Relaxed structures: RaCd2As2

The amount of Si in RaCd2As2 was varied, by putting it in place of one As atom in cells of 30, 15 and 10 atoms. In each cell the atoms and the lattice relaxed.

RaCd2As2 (P-3m1), relaxed in r2SCAN (VASP):
{"group": "P-3m1", "cell": {"a": 4.58, "c": 7.939}, "sites": [["As", "2d", "1/3", "2/3", 0.7292], ["Cd", "2d", "1/3", "2/3", 0.3735], ["Ra", "1a", 0, 0, 0]]}

Si substituting for As in RaCd2As2 (P-3m1), 8.33% Si, relaxed in r2SCAN (VASP):
{"group": "P31m", "cell": {"a": 7.918, "c": 15.917}, "sites": [["As", "1a", 0, 0, 0.1362], ["As", "2b", "1/3", "2/3", 0.1359], ["As", "2b", "1/3", "2/3", 0.6385], ["As", "3c", 0, 0.6664, 0.8652], ["As", "3c", 0, 0.6668, 0.3645], ["Cd", "1a", 0, 0, 0.3135], ["Cd", "1a", 0, 0, 0.8082], ["Cd", "2b", "1/3", "2/3", 0.3131], ["Cd", "2b", "1/3", "2/3", 0.813], ["Cd", "3c", 0, 0.6665, 0.1869], ["Cd", "3c", 0, 0.6778, 0.6849], ["Ra", "3c", 0, 0.3325, 0.9993], ["Ra", "3c", 0, 0.3351, 0.5009], ["Si", "1a", 0, 0, 0.6358]]}

Si substituting for As in RaCd2As2 (P-3m1), 8.33% Si, relaxed in PBEsol (VASP):
{"group": "P31m", "cell": {"a": 7.832, "c": 15.671}, "sites": [["As", "1a", 0, 0, 0.8649], ["As", "2b", "1/3", "2/3", 0.3625], ["As", "2b", "1/3", "2/3", 0.8652], ["As", "3c", 0, 0.3332, 0.6344], ["As", "3c", 0, 0.3334, 0.134], ["Cd", "1a", 0, 0, 0.1913], ["Cd", "1a", 0, 0, 0.6863], ["Cd", "2b", "1/3", "2/3", 0.1867], ["Cd", "2b", "1/3", "2/3", 0.6866], ["Cd", "3c", 0, 0.3226, 0.3154], ["Cd", "3c", 0, 0.3335, 0.8132], ["Ra", "3c", 0, 0.6653, 0.4989], ["Ra", "3c", 0, 0.6675, 0.0007], ["Si", "1a", 0, 0, 0.3656]]}

Si substituting for As in RaCd2As2 (P-3m1), 16.7% Si, spin-polarized, relaxed in r2SCAN (VASP):
{"group": "P31m", "cell": {"a": 7.912, "c": 7.968}, "sites": [["As", "2b", "1/3", "2/3", 0.2768], ["As", "3c", 0, 0.3334, 0.7301], ["Cd", "1a", 0, 0, 0.6193], ["Cd", "2b", "1/3", "2/3", 0.6253], ["Cd", "3c", 0, 0.3235, 0.37], ["Ra", "3c", 0, 0.6651, 0.0004], ["Si", "1a", 0, 0, 0.2749]]}

Si substituting for As in RaCd2As2 (P-3m1), 16.7% Si, spin-polarized, relaxed in PBEsol (VASP):
{"group": "P31m", "cell": {"a": 7.82, "c": 7.849}, "sites": [["As", "2b", "1/3", "2/3", 0.2748], ["As", "3c", 0, 0.3331, 0.7319], ["Cd", "1a", 0, 0, 0.6194], ["Cd", "2b", "1/3", "2/3", 0.626], ["Cd", "3c", 0, 0.3239, 0.3697], ["Ra", "3c", 0, 0.6651, 0.0007], ["Si", "1a", 0, 0, 0.2719]]}

Si substituting for As in RaCd2As2 (P-3m1), 25% Si, relaxed in r2SCAN (VASP):
10
Lattice="4.546 0 0 -2.273 3.9369 0 0 0 16.0849" pbc="T T T"
Ra 0 0 0
As 2.273 1.312 2.142
Cd 0 2.625 3.081
Cd 2.273 1.312 5.016
Si 0 2.625 5.782
Ra 0 0 8.078
As 2.273 1.312 10.24
Cd 0 2.625 11.072
Cd 2.273 1.312 13.081
As 0 2.625 13.891

Si substituting for As in RaCd2As2 (P-3m1), 25% Si, relaxed in PBEsol (VASP):
10
Lattice="4.4921 0 0 -2.2461 3.8903 0 0 0 15.8393" pbc="T T T"
Ra 0 0 0
As 2.246 1.297 2.102
Cd 0 2.594 3.031
Cd 2.246 1.297 4.953
Si 0 2.594 5.714
Ra 0 0 7.942
As 2.246 1.297 10.061
Cd 0 2.594 10.897
Cd 2.246 1.297 12.879
As 0 2.594 13.698
